Relaxed structures: MgAgGaSe3

In MgAgGaSe3, every Ag atom was replaced by Cu or Au. Each began in the structure of MgAgGaSe3, and the atoms and the lattice relaxed within its symmetry.

MgAgGaSe3 (Cm), relaxed in PBEsol (VASP):
{"group": "Cm", "cell": {"a": 13.671, "b": 4.075, "c": 5.973, "beta": 115.64}, "sites": [["Ag", "2a", 0.0013, 0, 0.0044], ["Ga", "2a", 0.1603, 0.5, 0.6781], ["Mg", "2a", 0.3287, 0, 0.3256], ["Se", "2a", 0.1655, 0, 0.4416], ["Se", "2a", 0.3224, 0.5, 0.0626], ["Se", "2a", 0.4996, 0, 0.7336]]}

MgCuGaSe3 (Cm), relaxed in PBEsol (VASP):
{"group": "Cm", "cell": {"a": 13.33, "b": 4.02, "c": 5.71, "beta": 115.32}, "sites": [["Cu", "2a", 0.4989, 0.5, 0.008], ["Ga", "2a", 0.1591, 0.5, 0.6416], ["Mg", "2a", 0.3316, 0, 0.3291], ["Se", "2a", 0.0018, 0.5, 0.2322], ["Se", "2a", 0.1534, 0, 0.8929], ["Se", "2a", 0.3329, 0.5, 0.606]]}

MgAuGaSe3 (Cm), relaxed in PBEsol (VASP):
{"group": "Cm", "cell": {"a": 13.493, "b": 4.117, "c": 5.965, "beta": 115.99}, "sites": [["Au", "2a", 0.0157, 0, 0.0057], ["Ga", "2a", 0.1585, 0.5, 0.6844], ["Mg", "2a", 0.3205, 0, 0.3098], ["Se", "2a", 0.1631, 0, 0.4492], ["Se", "2a", 0.3265, 0.5, 0.063], ["Se", "2a", 0.4935, 0, 0.7339]]}

MgAuGaSe3 (Cm), held on the lattice of MgAgGaSe3, relaxed in r2SCAN (our DFT code):
{"group": "Cm", "cell": {"a": 13.768, "b": 4.078, "c": 6.031, "beta": 115.65}, "sites": [["Au", "2a", 0.4709, 0.5, 0.9829], ["Ga", "2a", 0.3447, 0, 0.313], ["Mg", "2a", 0.1817, 0.5, 0.6924], ["Se", "2a", 0.0094, 0.5, 0.2767], ["Se", "2a", 0.1802, 0, 0.944], ["Se", "2a", 0.3354, 0.5, 0.5451]]}

MgAuGaSe3 (Cm), held on the lattice of MgAgGaSe3, relaxed in PBEsol (VASP):
{"group": "Cm", "cell": {"a": 13.669, "b": 4.077, "c": 5.969, "beta": 115.62}, "sites": [["Au", "2a", 0.0108, 0, 0.0094], ["Ga", "2a", 0.1586, 0.5, 0.6823], ["Mg", "2a", 0.3244, 0, 0.3169], ["Se", "2a", 0.1634, 0, 0.4434], ["Se", "2a", 0.3248, 0.5, 0.0594], ["Se", "2a", 0.4957, 0, 0.7345]]}
